Relaxed structures from a DFT study of Mg at the Σ11 (113)[1-10] symmetric tilt grain boundary in fcc Ir

They can include metastable forms and reference structures, such as a clean host or a free molecule. Learned potentials proposed many of the starting structures, and made any amorphous part.

A bicrystal and its third vector (Ir153Mg), relaxed in r2SCAN:
154
Lattice="9.5158 -4.5086 0.0001 0 9.0173 -0.0001 0.0002 -0.0002 25.767" pbc="T T T"
Ir 7.478 -2.274 0
Ir 0.681 2.234 0
Ir 3.399 2.236 0
Ir 6.117 2.234 0
Ir 8.837 2.235 0
Ir 2.039 6.745 0
Ir 4.759 6.745 0
Ir 2.04 0.205 1.29
Ir 4.759 0.205 1.29
Ir 7.478 0.207 1.29
Ir 0.681 4.715 1.288
Ir 3.399 4.716 1.291
Ir 6.118 4.715 1.288
Ir 8.837 4.715 1.29
Ir 6.119 -1.836 2.342
Ir 8.838 -1.834 2.344
Ir 2.04 2.674 2.34
Ir 4.759 2.674 2.34
Ir 7.477 2.675 2.344
Ir 0.68 7.181 2.342
Ir 3.399 7.181 2.34
Ir 0.68 0.623 3.555
Ir 3.399 0.623 3.553
Ir 6.119 0.623 3.555
Ir 8.835 0.624 3.555
Ir 2.04 5.131 3.556
Ir 4.759 5.131 3.556
Ir 7.48 5.132 3.555
Ir 4.759 -1.436 4.693
Ir 7.479 -1.436 4.695
Ir 0.682 3.074 4.695
Ir 3.4 3.071 4.697
Ir 6.117 3.074 4.695
Ir 8.836 3.073 4.695
Ir 2.04 7.581 4.693
Ir 8.842 -3.481 5.87
Ir 2.041 1.026 5.86
Ir 4.758 1.026 5.86
Ir 7.473 1.028 5.87
Ir 0.681 5.535 5.862
Ir 3.4 5.534 5.864
Ir 6.119 5.535 5.862
Ir 3.399 -1.025 7.017
Ir 6.117 -1.024 7.01
Ir 8.835 -1.021 7.018
Ir 2.04 3.484 7.019
Ir 4.759 3.484 7.019
Ir 7.48 3.487 7.018
Ir 0.682 7.993 7.009
Ir 7.478 -3.072 8.184
Ir 0.671 1.44 8.172
Ir 3.4 1.44 8.184
Ir 6.128 1.44 8.172
Ir 8.837 1.437 8.184
Ir 2.038 5.946 8.183
Ir 4.761 5.946 8.183
Ir 2.044 -0.614 9.323
Ir 4.755 -0.614 9.323
Ir 7.471 -0.626 9.334
Ir 0.683 3.892 9.33
Ir 3.4 3.879 9.343
Ir 6.116 3.892 9.33
Ir 8.844 3.883 9.334
Ir 6.125 -2.655 10.53
Ir 8.844 -2.663 10.538
Ir 2.034 1.837 10.532
Ir 4.766 1.837 10.532
Ir 7.471 1.846 10.538
Ir 3.4 6.321 10.523
Ir 0.674 6.362 10.53
Ir 0.698 -0.186 11.593
Ir 3.4 -0.235 11.59
Ir 6.101 -0.186 11.593
Ir 8.838 -0.201 11.591
Ir 2.045 4.319 11.597
Ir 4.754 4.319 11.597
Ir 7.477 4.307 11.591
Ir 4.773 -2.238 12.883
Ir 7.467 -2.236 12.883
Mg 3.399 2.193 12.883
Ir 0.638 2.295 12.883
Ir 6.161 2.295 12.883
Ir 8.848 2.273 12.883
Ir 2.026 6.779 12.883
Ir 0.698 -0.187 14.173
Ir 3.4 -0.235 14.176
Ir 6.101 -0.186 14.173
Ir 8.838 -0.202 14.175
Ir 2.045 4.318 14.17
Ir 4.754 4.318 14.17
Ir 7.477 4.307 14.175
Ir 6.125 -2.656 15.236
Ir 8.844 -2.663 15.228
Ir 2.034 1.837 15.235
Ir 4.766 1.837 15.234
Ir 7.471 1.846 15.228
Ir 3.4 6.32 15.243
Ir 0.674 6.362 15.236
Ir 2.044 -0.614 16.443
Ir 4.755 -0.614 16.443
Ir 7.471 -0.626 16.432
Ir 0.683 3.892 16.437
Ir 3.4 3.878 16.423
Ir 6.116 3.892 16.437
Ir 8.844 3.883 16.432
Ir 7.478 -3.072 17.583
Ir 0.671 1.44 17.594
Ir 3.4 1.44 17.583
Ir 6.128 1.44 17.594
Ir 8.837 1.436 17.583
Ir 2.038 5.946 17.583
Ir 4.761 5.946 17.583
Ir 3.4 -1.026 18.75
Ir 8.835 -1.022 18.748
Ir 2.04 3.483 18.747
Ir 4.76 3.483 18.747
Ir 7.48 3.487 18.748
Ir 6.117 -1.025 18.757
Ir 0.682 7.993 18.757
Ir 8.842 -3.481 19.896
Ir 2.041 1.026 19.906
Ir 4.758 1.026 19.906
Ir 7.473 1.027 19.896
Ir 0.681 5.535 19.904
Ir 3.4 5.534 19.902
Ir 6.119 5.535 19.904
Ir 4.759 -1.437 21.073
Ir 7.479 -1.436 21.071
Ir 0.682 3.074 21.071
Ir 3.4 3.071 21.07
Ir 6.117 3.074 21.071
Ir 8.836 3.072 21.071
Ir 2.04 7.58 21.073
Ir 0.68 0.622 22.211
Ir 3.4 0.622 22.213
Ir 6.119 0.622 22.211
Ir 8.835 0.623 22.211
Ir 2.04 5.13 22.21
Ir 4.759 5.13 22.21
Ir 7.48 5.132 22.211
Ir 6.12 -1.836 23.425
Ir 8.838 -1.834 23.422
Ir 2.04 2.674 23.427
Ir 4.759 2.674 23.427
Ir 7.477 2.674 23.422
Ir 0.68 7.181 23.424
Ir 3.4 7.181 23.426
Ir 2.04 0.205 24.476
Ir 4.759 0.205 24.476
Ir 7.479 0.206 24.476
Ir 0.681 4.714 24.478
Ir 3.4 4.716 24.475
Ir 6.118 4.714 24.478
Ir 8.837 4.715 24.476

A bicrystal and its third vector (Ir65Mg), relaxed in r2SCAN:
66
Lattice="4.0782 -4.5086 0 4.0782 4.5086 -0.0001 -0.0003 -0.0002 25.7794" pbc="T T T"
Ir 4.758 -2.277 0
Ir 3.399 2.233 0
Ir 6.119 2.231 0
Ir 2.04 0.204 1.289
Ir 4.76 0.204 1.29
Ir 7.478 0.206 1.292
Ir 3.4 -1.835 2.344
Ir 6.12 -1.836 2.344
Ir 4.758 2.673 2.344
Ir 0.678 0.62 3.556
Ir 3.4 0.621 3.554
Ir 6.122 0.62 3.556
Ir 2.041 -1.436 4.696
Ir 4.759 -1.436 4.696
Ir 3.4 3.072 4.694
Ir 3.4 -3.483 5.881
Ir 2.041 1.025 5.86
Ir 4.759 1.025 5.86
Ir 3.4 -1.021 7.016
Ir 6.121 -1.025 7.015
Ir 4.757 3.484 7.015
Ir 4.752 -3.07 8.172
Ir 3.4 1.436 8.183
Ir 6.127 1.439 8.172
Ir 2.045 -0.609 9.332
Ir 4.755 -0.609 9.333
Ir 7.478 -0.643 9.359
Ir 3.4 -2.687 10.524
Ir 2.041 1.854 10.523
Ir 4.759 1.854 10.523
Ir 0.686 -0.167 11.602
Ir 3.4 -0.243 11.594
Ir 6.114 -0.167 11.602
Ir 2.058 -2.214 12.89
Ir 4.741 -2.214 12.89
Mg 3.399 2.192 12.89
Ir 0.685 -0.168 14.178
Ir 3.399 -0.243 14.187
Ir 6.113 -0.168 14.178
Ir 3.399 -2.687 15.256
Ir 2.039 1.853 15.258
Ir 4.758 1.853 15.257
Ir 2.043 -0.61 16.448
Ir 4.754 -0.61 16.448
Ir 7.477 -0.643 16.421
Ir 4.75 -3.07 17.608
Ir 3.398 1.435 17.598
Ir 6.125 1.438 17.608
Ir 3.398 -1.021 18.765
Ir 6.12 -1.025 18.765
Ir 4.755 3.483 18.765
Ir 3.398 -3.483 19.9
Ir 2.04 1.025 19.92
Ir 4.757 1.025 19.92
Ir 2.039 -1.437 21.084
Ir 4.757 -1.437 21.085
Ir 3.398 3.071 21.086
Ir 0.677 0.62 22.224
Ir 3.398 0.621 22.226
Ir 6.12 0.62 22.224
Ir 3.399 -1.835 23.437
Ir 6.118 -1.836 23.436
Ir 4.757 2.672 23.436
Ir 2.039 0.204 24.491
Ir 4.758 0.204 24.491
Ir 7.477 0.205 24.488

A bicrystal and its third vector (Ir21Mg), relaxed in r2SCAN:
{"group": "C2", "cell": {"a": 2.719, "b": 9.017, "c": 25.825, "beta": 90.0}, "sites": [["Ir", "2a", 0, 0.0027, 0], ["Ir", "4c", 0.0001, 0.4537, 0.9091], ["Ir", "4c", 0.0001, 0.7273, 0.9502], ["Ir", "4c", 0.0001, 0.6367, 0.7726], ["Ir", "4c", 0.0001, 0.3639, 0.7285], ["Ir", "4c", 0.0001, 0.9096, 0.8184], ["Ir", "4c", 0.0001, 0.1815, 0.8625], ["Ir", "4c", 0.0002, 0.8196, 0.6373], ["Ir", "4c", 0.0002, 0.27, 0.5502], ["Ir", "4c", 0.0002, 0.0919, 0.6841], ["Ir", "4c", 0.0003, 0.5441, 0.5934], ["Mg", "2b", 0, 0.9994, 0.5]]}
